Relaxed surfaces of AlVO3 (R-3)

Miller indices refer to the conventional cell with roughly a = 4.9 Å, c = 13.5 Å. A slab's termination, or an adsorbate's site, needn't be the most stable one. Unless it was free, the lattice is the bulk crystal's, which may come from another functional.

A (01-12) slab with H added as an adsorbate (Al12HO36V12, net moment 1 μB), relaxed in r2SCAN+U with the first 20 atoms held:
61
Lattice="7.1955 0 0 -0.5573 7.1836 0 0 0 24.135" pbc="T T F"
O 1.858 2.505 6.142
O 5.176 6.097 6.138
O 4.319 1.412 6.216
O 0.444 5.004 6.213
V 6.097 0.711 6.507
V 2.221 4.305 6.506
Al 2.664 0.912 6.667
Al 5.983 4.506 6.664
O 0.836 0.438 7.123
O 6.352 2.748 7.081
O 4.155 4.03 7.123
O 2.476 6.34 7.084
V 0.907 2.404 7.894
Al 4.554 2.38 7.893
Al 0.677 5.971 7.895
V 4.229 5.994 7.895
O 2.843 1.733 8.329
O 6.162 5.326 8.324
O 5.403 0.695 8.391
O 1.526 4.286 8.39
O 5.111 2.895 9.608
O 1.219 6.485 9.611
O 0.439 1.83 9.774
O 3.774 5.419 9.751
V 2.336 1.118 10.123
Al 5.933 1.15 10.087
V 5.655 4.717 10.129
Al 2.063 4.758 10.086
O 4.14 0.801 10.836
O 2.455 3.081 10.802
O 0.252 4.379 10.841
O 5.777 6.67 10.819
Al 0.649 2.718 11.54
V 4.252 2.762 11.495
V 0.393 6.313 11.535
Al 3.972 6.309 11.54
O 2.284 5.649 11.807
O 6.138 2.045 11.877
O 1.489 0.97 12.018
O 4.791 4.567 12.031
O 1.177 3.168 13.239
O 3.722 2.154 13.332
O 4.457 6.774 13.251
O -0.183 5.731 13.36
Al 2.032 1.511 13.71
V 5.62 1.483 13.733
V 1.785 5.087 13.732
Al 5.307 5.093 13.77
O 0.197 1.162 14.525
O 5.751 3.442 14.519
O 3.6 4.718 14.638
O 1.802 7.066 14.567
Al -0.003 6.608 14.947
Al 3.899 2.967 15
V 0.422 3.06 15.074
V 3.752 6.741 15.123
O 4.704 1.384 15.511
O 2.221 2.515 15.46
O 5.579 6.108 15.458
O 0.806 4.983 15.707
H 1.483 5.023 16.389

A (01-12) slab with H added as an adsorbate (Al12HO36V12, net moment 1 μB), relaxed in r2SCAN+U with the first 20 atoms held:
61
Lattice="7.1955 0 0 -0.5573 7.1836 0 0 0 24.135" pbc="T T F"
O 1.858 2.505 6.142
O 5.176 6.097 6.138
O 4.319 1.412 6.216
O 0.444 5.004 6.213
V 6.097 0.711 6.507
V 2.221 4.305 6.506
Al 2.664 0.912 6.667
Al 5.983 4.506 6.664
O 0.836 0.438 7.123
O 6.352 2.748 7.081
O 4.155 4.03 7.123
O 2.476 6.34 7.084
V 0.907 2.404 7.894
Al 4.554 2.38 7.893
Al 0.677 5.971 7.895
V 4.229 5.994 7.895
O 2.843 1.733 8.329
O 6.162 5.326 8.324
O 5.403 0.695 8.391
O 1.526 4.286 8.39
O 5.104 2.894 9.618
O 1.222 6.49 9.6
O 0.44 1.83 9.773
O 3.777 5.415 9.752
V 2.336 1.131 10.131
Al 5.93 1.156 10.089
V 5.655 4.711 10.13
Al 2.064 4.75 10.083
O 4.135 0.801 10.847
O 2.459 3.088 10.813
O 0.249 4.376 10.833
O 5.77 6.671 10.815
V 4.247 2.752 11.522
V 0.406 6.342 11.489
Al 3.961 6.304 11.534
Al 0.649 2.717 11.556
O 2.281 5.657 11.786
O 6.132 2.036 11.883
O 1.487 0.999 12.019
O 4.788 4.564 12.058
O 1.136 3.181 13.256
O -0.121 5.801 13.295
O 4.439 6.71 13.272
O 3.703 2.166 13.365
V 5.632 1.465 13.742
V 1.759 5.089 13.719
Al 5.466 5.138 13.691
Al 1.987 1.507 13.754
O 0.183 1.13 14.545
O 5.657 3.483 14.493
O 1.838 7.056 14.567
Al 0.049 6.557 15.008
Al 3.897 2.896 15.063
V 0.424 3.161 15.131
O 3.36 4.677 15.197
V 3.76 6.756 15.166
O 5.576 6.04 15.379
O 4.752 1.371 15.538
O 2.2 2.429 15.453
O 0.812 4.948 15.61
H 2.512 4.65 15.724

A (01-12) slab with H added as an adsorbate (Al12HO36V12, net moment 1 μB), relaxed in r2SCAN+U with the first 20 atoms held:
61
Lattice="7.1955 0 0 -0.5573 7.1836 0 0 0 24.135" pbc="T T F"
O 1.858 2.505 6.142
O 5.176 6.097 6.138
O 4.319 1.412 6.216
O 0.444 5.004 6.213
V 6.097 0.711 6.507
V 2.221 4.305 6.506
Al 2.664 0.912 6.667
Al 5.983 4.506 6.664
O 0.836 0.438 7.123
O 6.352 2.748 7.081
O 4.155 4.03 7.123
O 2.476 6.34 7.084
V 0.907 2.404 7.894
Al 4.554 2.38 7.893
Al 0.677 5.971 7.895
V 4.229 5.994 7.895
O 2.843 1.733 8.329
O 6.162 5.326 8.324
O 5.403 0.695 8.391
O 1.526 4.286 8.39
O 5.099 2.897 9.608
O 1.226 6.483 9.613
O 0.451 1.825 9.753
O 3.764 5.423 9.761
V 2.336 1.119 10.126
Al 5.938 1.16 10.089
Al 2.06 4.748 10.083
V 5.653 4.715 10.125
O 4.13 0.788 10.835
O 2.451 3.078 10.811
O 0.256 4.389 10.836
O 5.778 6.672 10.817
Al 0.645 2.711 11.526
V 4.26 2.734 11.519
V 0.384 6.33 11.523
Al 3.974 6.311 11.545
O 6.151 2.06 11.813
O 2.272 5.632 11.849
O 1.474 0.965 12.028
O 4.785 4.58 12.021
O 1.124 3.202 13.237
O 3.666 2.129 13.324
O 4.474 6.789 13.254
O -0.155 5.672 13.374
V 5.607 1.506 13.733
V 1.754 4.991 13.687
Al 1.994 1.457 13.766
Al 5.273 5.09 13.753
O 0.234 1.066 14.502
O 5.615 3.44 14.497
O 1.829 6.945 14.531
O 3.477 4.733 14.569
Al 3.839 2.94 14.992
Al -0.013 6.547 14.969
V 0.3 2.98 15.1
V 3.8 6.82 15.156
O 2.197 2.45 15.436
O 5.543 6.041 15.446
O 4.662 1.384 15.616
O 0.767 4.936 15.701
H 1.538 4.944 16.278

A (01-12) slab with H added as an adsorbate (Al12HO36V12, net moment 1 μB), relaxed in r2SCAN+U with the first 20 atoms held:
61
Lattice="7.1955 0 0 -0.5573 7.1836 0 0 0 24.135" pbc="T T F"
O 1.858 2.505 6.142
O 5.176 6.097 6.138
O 4.319 1.412 6.216
O 0.444 5.004 6.213
V 6.097 0.711 6.507
V 2.221 4.305 6.506
Al 2.664 0.912 6.667
Al 5.983 4.506 6.664
O 0.836 0.438 7.123
O 6.352 2.748 7.081
O 4.155 4.03 7.123
O 2.476 6.34 7.084
V 0.907 2.404 7.894
Al 4.554 2.38 7.893
Al 0.677 5.971 7.895
V 4.229 5.994 7.895
O 2.843 1.733 8.329
O 6.162 5.326 8.324
O 5.403 0.695 8.391
O 1.526 4.286 8.39
O 5.101 2.882 9.62
O 1.217 6.49 9.611
O 3.774 5.417 9.747
O 0.433 1.835 9.771
V 2.32 1.118 10.129
Al 5.934 1.147 10.089
V 5.661 4.718 10.116
Al 2.064 4.76 10.09
O 4.13 0.782 10.832
O 2.442 3.08 10.8
O 5.779 6.671 10.825
O 0.25 4.39 10.854
Al 0.639 2.722 11.549
V 4.235 2.723 11.492
V 0.395 6.331 11.539
Al 3.978 6.312 11.547
O 2.288 5.653 11.823
O 6.133 2.042 11.882
O 1.465 0.983 12.03
O 4.788 4.56 11.978
O 1.165 3.198 13.249
O 3.73 2.15 13.303
O 4.524 6.726 13.293
O -0.206 5.732 13.38
Al 1.999 1.539 13.729
Al 5.316 5.014 13.651
V 5.676 1.458 13.774
V 1.795 5.082 13.759
O 5.775 3.447 14.542
O 1.826 7.06 14.468
O 0.219 1.127 14.575
O 3.656 4.699 14.609
Al 3.921 2.933 14.982
Al 0.089 6.575 14.974
V 3.649 6.704 15.1
V 0.511 3.229 15.156
O 2.256 2.47 15.426
O 4.71 1.357 15.487
O 0.807 5.006 15.654
O 5.631 6.159 15.691
H 5.723 5.42 16.298
